Relaxed structures from a DFT study of Hacac adsorbed on Cu(111)

They can include metastable forms and reference structures, such as a clean host or a free molecule. Learned potentials proposed many of the starting structures, and made any amorphous part.

A slab (C5Cu64H8O2), relaxed in rev-vdW-DF2 with the first 32 atoms held:
79
Lattice="10.2041 0 0 -5.102 8.837 0 0 0 25" pbc="T T F"
Cu 1.276 0.736 6
Cu 3.826 0.736 6
Cu 6.378 0.736 6
Cu 8.929 0.736 6
Cu 0 2.946 6
Cu 2.551 2.946 6
Cu 5.102 2.946 6
Cu 7.653 2.946 6
Cu -1.276 5.155 6
Cu 1.275 5.155 6
Cu 3.826 5.155 6
Cu 6.378 5.155 6
Cu -2.551 7.364 6
Cu 0 7.364 6
Cu 2.551 7.364 6
Cu 5.102 7.364 6
Cu 0 0 8.083
Cu 2.551 0 8.083
Cu 5.102 0 8.083
Cu 7.653 0 8.083
Cu -1.276 2.209 8.083
Cu 1.275 2.209 8.083
Cu 3.826 2.209 8.083
Cu 6.378 2.209 8.083
Cu -2.551 4.418 8.083
Cu 0 4.418 8.083
Cu 2.551 4.418 8.083
Cu 5.102 4.418 8.083
Cu -3.827 6.628 8.083
Cu -1.276 6.628 8.083
Cu 1.276 6.628 8.083
Cu 3.826 6.628 8.083
Cu -0.033 1.494 10.141
Cu 2.516 1.494 10.142
Cu 7.618 1.494 10.15
Cu -1.31 3.702 10.149
Cu 1.242 3.704 10.144
Cu -2.584 5.909 10.146
Cu -0.032 5.91 10.147
Cu 2.516 5.91 10.147
Cu 5.066 5.91 10.147
Cu -3.861 8.119 10.148
Cu -1.309 8.116 10.143
Cu 1.241 8.119 10.146
Cu 3.792 8.117 10.143
Cu 5.07 1.502 10.162
Cu 3.799 3.699 10.164
Cu 6.338 3.698 10.166
Cu 6.34 0.746 12.205
Cu 1.231 0.759 12.205
Cu 3.776 0.75 12.179
Cu 8.894 0.754 12.189
Cu -0.036 2.968 12.204
Cu 2.499 2.969 12.202
Cu 7.623 2.97 12.209
Cu -1.314 5.183 12.207
Cu 1.234 5.18 12.21
Cu 3.781 5.189 12.209
Cu 6.337 5.191 12.197
Cu -2.594 7.388 12.21
Cu -0.042 7.386 12.21
Cu 2.51 7.387 12.211
Cu 5.06 7.39 12.213
Cu 5.054 2.974 12.271
H 3.131 1.125 14.671
H 9.392 1.073 14.843
O 5.062 2.956 14.865
H 6.541 3.249 14.903
O 7.538 2.986 15.071
C 5.049 1.774 15.347
C 7.484 1.733 15.496
C 3.723 1.124 15.604
C 6.265 1.089 15.64
C 8.802 1.108 15.779
H 3.819 0.094 15.97
H 6.24 0.066 16.009
H 8.694 0.09 16.169
H 3.162 1.73 16.333
H -0.835 1.728 16.489

A slab (C5Cu64H8O2), relaxed in rev-vdW-DF2 with the first 32 atoms held:
79
Lattice="10.2041 0 0 -5.102 8.837 0 0 0 25" pbc="T T F"
Cu 1.276 0.736 6
Cu 3.826 0.736 6
Cu 6.378 0.736 6
Cu 8.929 0.736 6
Cu 0 2.946 6
Cu 2.551 2.946 6
Cu 5.102 2.946 6
Cu 7.653 2.946 6
Cu -1.276 5.155 6
Cu 1.275 5.155 6
Cu 3.826 5.155 6
Cu 6.378 5.155 6
Cu -2.551 7.364 6
Cu 0 7.364 6
Cu 2.551 7.364 6
Cu 5.102 7.364 6
Cu 0 0 8.083
Cu 2.551 0 8.083
Cu 5.102 0 8.083
Cu 7.653 0 8.083
Cu -1.276 2.209 8.083
Cu 1.275 2.209 8.083
Cu 3.826 2.209 8.083
Cu 6.378 2.209 8.083
Cu -2.551 4.418 8.083
Cu 0 4.418 8.083
Cu 2.551 4.418 8.083
Cu 5.102 4.418 8.083
Cu -3.827 6.628 8.083
Cu -1.276 6.628 8.083
Cu 1.276 6.628 8.083
Cu 3.826 6.628 8.083
Cu 2.519 1.495 10.144
Cu 5.071 1.493 10.149
Cu -1.307 3.702 10.148
Cu 1.244 3.701 10.148
Cu 3.793 3.701 10.147
Cu 6.344 3.7 10.145
Cu -2.584 5.91 10.147
Cu -0.033 5.908 10.145
Cu 2.519 5.91 10.147
Cu 5.069 5.907 10.141
Cu -3.857 8.122 10.14
Cu -1.309 8.122 10.142
Cu -0.038 1.491 10.162
Cu 7.625 1.489 10.165
Cu 1.245 8.122 10.152
Cu 3.791 8.129 10.161
Cu 1.247 0.76 12.199
Cu 3.783 0.759 12.206
Cu 6.328 0.761 12.213
Cu -0.035 2.979 12.208
Cu 2.513 2.971 12.211
Cu 5.061 2.974 12.208
Cu 7.611 2.982 12.199
Cu -1.316 5.181 12.213
Cu 1.236 5.178 12.21
Cu 3.789 5.177 12.21
Cu 6.338 5.179 12.21
Cu -2.588 7.387 12.204
Cu -0.046 7.383 12.191
Cu 2.511 7.375 12.208
Cu 5.071 7.378 12.179
Cu 8.897 0.767 12.264
H -0.401 7.527 14.844
H -4.239 8.143 14.792
O 8.939 0.779 14.881
H 7.441 1.003 14.939
O 6.463 0.686 15.112
C 3.91 8.422 15.322
C 1.481 8.261 15.494
H 5.239 6.736 15.65
C 2.729 7.67 15.599
C 5.265 7.832 15.583
C 0.197 7.567 15.774
H 2.806 6.636 15.93
H 0.356 6.546 16.137
H -0.391 8.143 16.506
H -4.558 8.238 16.535

A slab (C5Cu64H8O2), relaxed in rev-vdW-DF2 with the first 32 atoms held:
79
Lattice="10.2041 0 0 -5.102 8.837 0 0 0 25" pbc="T T F"
Cu 1.276 0.736 6
Cu 3.826 0.736 6
Cu 6.378 0.736 6
Cu 8.929 0.736 6
Cu 0 2.946 6
Cu 2.551 2.946 6
Cu 5.102 2.946 6
Cu 7.653 2.946 6
Cu -1.276 5.155 6
Cu 1.275 5.155 6
Cu 3.826 5.155 6
Cu 6.378 5.155 6
Cu -2.551 7.364 6
Cu 0 7.364 6
Cu 2.551 7.364 6
Cu 5.102 7.364 6
Cu 0 0 8.083
Cu 2.551 0 8.083
Cu 5.102 0 8.083
Cu 7.653 0 8.083
Cu -1.276 2.209 8.083
Cu 1.275 2.209 8.083
Cu 3.826 2.209 8.083
Cu 6.378 2.209 8.083
Cu -2.551 4.418 8.083
Cu 0 4.418 8.083
Cu 2.551 4.418 8.083
Cu 5.102 4.418 8.083
Cu -3.827 6.628 8.083
Cu -1.276 6.628 8.083
Cu 1.276 6.628 8.083
Cu 3.826 6.628 8.083
Cu -0.037 1.493 10.144
Cu 2.515 1.492 10.142
Cu 5.071 1.494 10.146
Cu 7.62 1.492 10.148
Cu 1.241 3.699 10.142
Cu 3.793 3.702 10.148
Cu 6.344 3.699 10.146
Cu 2.52 5.913 10.139
Cu 5.069 5.913 10.143
Cu -3.862 8.119 10.147
Cu -1.312 8.119 10.149
Cu 1.243 8.121 10.145
Cu 3.792 8.122 10.146
Cu -1.311 3.711 10.168
Cu -2.577 5.907 10.169
Cu -0.044 5.908 10.164
Cu 1.231 0.766 12.203
Cu 3.785 0.768 12.194
Cu 6.336 0.761 12.213
Cu 8.887 0.759 12.21
Cu -0.035 2.961 12.203
Cu 2.512 2.968 12.207
Cu 5.057 2.968 12.214
Cu 7.604 2.961 12.207
Cu 1.251 5.176 12.178
Cu 3.785 5.178 12.209
Cu 6.322 5.172 12.192
Cu -2.602 7.4 12.206
Cu -0.034 7.401 12.199
Cu 2.51 7.389 12.208
Cu 5.053 7.388 12.204
Cu -1.315 5.172 12.289
H 1.502 5.072 14.639
O -1.321 5.223 14.787
H -2.389 6.3 14.838
H 3.046 1.031 14.914
O -2.716 7.27 15.034
C -0.352 5.831 15.355
C -1.658 7.884 15.541
C 0.925 5.087 15.588
C -0.467 7.203 15.725
H 0.711 4.041 15.846
C 3.236 0.484 15.857
H 0.383 7.721 16.166
H 4.108 0.925 16.353
H 1.553 5.56 16.354
H 2.34 0.609 16.483

A slab (C5Cu64H8O2), relaxed in rev-vdW-DF2 with the first 32 atoms held:
79
Lattice="10.2041 0 0 -5.102 8.837 0 0 0 25" pbc="T T F"
Cu 1.276 0.736 6
Cu 3.826 0.736 6
Cu 6.378 0.736 6
Cu 8.929 0.736 6
Cu 0 2.946 6
Cu 2.551 2.946 6
Cu 5.102 2.946 6
Cu 7.653 2.946 6
Cu -1.276 5.155 6
Cu 1.275 5.155 6
Cu 3.826 5.155 6
Cu 6.378 5.155 6
Cu -2.551 7.364 6
Cu 0 7.364 6
Cu 2.551 7.364 6
Cu 5.102 7.364 6
Cu 0 0 8.083
Cu 2.551 0 8.083
Cu 5.102 0 8.083
Cu 7.653 0 8.083
Cu -1.276 2.209 8.083
Cu 1.275 2.209 8.083
Cu 3.826 2.209 8.083
Cu 6.378 2.209 8.083
Cu -2.551 4.418 8.083
Cu 0 4.418 8.083
Cu 2.551 4.418 8.083
Cu 5.102 4.418 8.083
Cu -3.827 6.628 8.083
Cu -1.276 6.628 8.083
Cu 1.276 6.628 8.083
Cu 3.826 6.628 8.083
Cu -0.035 1.494 10.148
Cu 5.069 1.494 10.142
Cu 7.617 1.493 10.142
Cu -1.311 3.703 10.147
Cu 6.34 3.704 10.144
Cu -2.588 5.91 10.146
Cu -0.036 5.909 10.143
Cu 2.518 5.911 10.146
Cu 5.068 5.91 10.148
Cu -3.861 8.117 10.144
Cu -1.311 8.116 10.14
Cu 1.241 8.119 10.148
Cu 3.792 8.117 10.146
Cu 2.514 1.503 10.165
Cu 1.248 3.696 10.169
Cu 3.783 3.697 10.169
Cu 1.224 0.746 12.197
Cu 3.794 0.747 12.179
Cu 6.337 0.759 12.207
Cu 8.878 0.755 12.193
Cu -0.059 2.971 12.203
Cu 5.069 2.967 12.205
Cu 7.603 2.968 12.202
Cu -1.322 5.185 12.204
Cu 1.231 5.194 12.193
Cu 3.787 5.188 12.208
Cu 6.335 5.179 12.21
Cu -2.594 7.386 12.207
Cu -0.043 7.387 12.209
Cu 2.508 7.391 12.214
Cu 5.058 7.387 12.213
Cu 2.513 2.97 12.293
H 3.913 0.499 14.649
O 2.421 2.922 14.786
H 0.956 3.323 14.838
H 8.223 1.268 14.911
O -0.049 3.131 15.034
C 2.367 1.779 15.355
C -0.063 1.907 15.542
C 3.642 1.03 15.586
C 1.116 1.206 15.726
H 4.459 1.731 15.804
C 8.789 1.377 15.855
H 1.083 0.212 16.169
H 3.549 0.278 16.38
H 8.84 0.402 16.353
H 8.234 2.095 16.478

A slab (C5Cu64H8O2), relaxed in rev-vdW-DF2 with the first 32 atoms held:
79
Lattice="10.2041 0 0 -5.102 8.837 0 0 0 25" pbc="T T F"
Cu 1.276 0.736 6
Cu 3.826 0.736 6
Cu 6.378 0.736 6
Cu 8.929 0.736 6
Cu 0 2.946 6
Cu 2.551 2.946 6
Cu 5.102 2.946 6
Cu 7.653 2.946 6
Cu -1.276 5.155 6
Cu 1.275 5.155 6
Cu 3.826 5.155 6
Cu 6.378 5.155 6
Cu -2.551 7.364 6
Cu 0 7.364 6
Cu 2.551 7.364 6
Cu 5.102 7.364 6
Cu 0 0 8.083
Cu 2.551 0 8.083
Cu 5.102 0 8.083
Cu 7.653 0 8.083
Cu -1.276 2.209 8.083
Cu 1.275 2.209 8.083
Cu 3.826 2.209 8.083
Cu 6.378 2.209 8.083
Cu -2.551 4.418 8.083
Cu 0 4.418 8.083
Cu 2.551 4.418 8.083
Cu 5.102 4.418 8.083
Cu -3.827 6.628 8.083
Cu -1.276 6.628 8.083
Cu 1.276 6.628 8.083
Cu 3.826 6.628 8.083
Cu -0.036 1.49 10.136
Cu 2.515 1.492 10.141
Cu 5.068 1.495 10.149
Cu 7.622 1.495 10.146
Cu 3.795 3.703 10.142
Cu 6.342 3.703 10.149
Cu 2.513 5.91 10.149
Cu 5.07 5.914 10.141
Cu -3.864 8.117 10.142
Cu -1.314 8.12 10.137
Cu 1.248 8.122 10.136
Cu 3.795 8.12 10.143
Cu -1.315 3.72 10.172
Cu 1.243 3.708 10.15
Cu -2.574 5.904 10.179
Cu -0.044 5.897 10.179
Cu 1.232 0.76 12.204
Cu 3.782 0.765 12.205
Cu 6.337 0.764 12.21
Cu 8.886 0.757 12.208
Cu -0.04 2.953 12.17
Cu 2.52 2.963 12.192
Cu 5.055 2.97 12.218
Cu 7.598 2.958 12.204
Cu 1.258 5.181 12.233
Cu 3.793 5.179 12.206
Cu 6.313 5.176 12.208
Cu -2.604 7.408 12.194
Cu -0.033 7.416 12.156
Cu 2.515 7.394 12.199
Cu 5.056 7.39 12.212
Cu -1.332 5.172 12.335
O -1.273 5.474 14.512
H 0.105 2.393 14.619
H 3.142 4.18 14.951
C -0.259 6.05 14.977
C 1.044 5.415 15.053
H 1.914 6.076 15.114
H -1.267 7.948 15.105
O 2.486 3.551 15.326
C 1.245 4.073 15.264
H 0.522 8.051 15.285
C 0.204 3.043 15.513
C -0.375 7.455 15.512
H -0.774 3.486 15.718
H 0.533 2.393 16.337
H -0.467 7.404 16.611
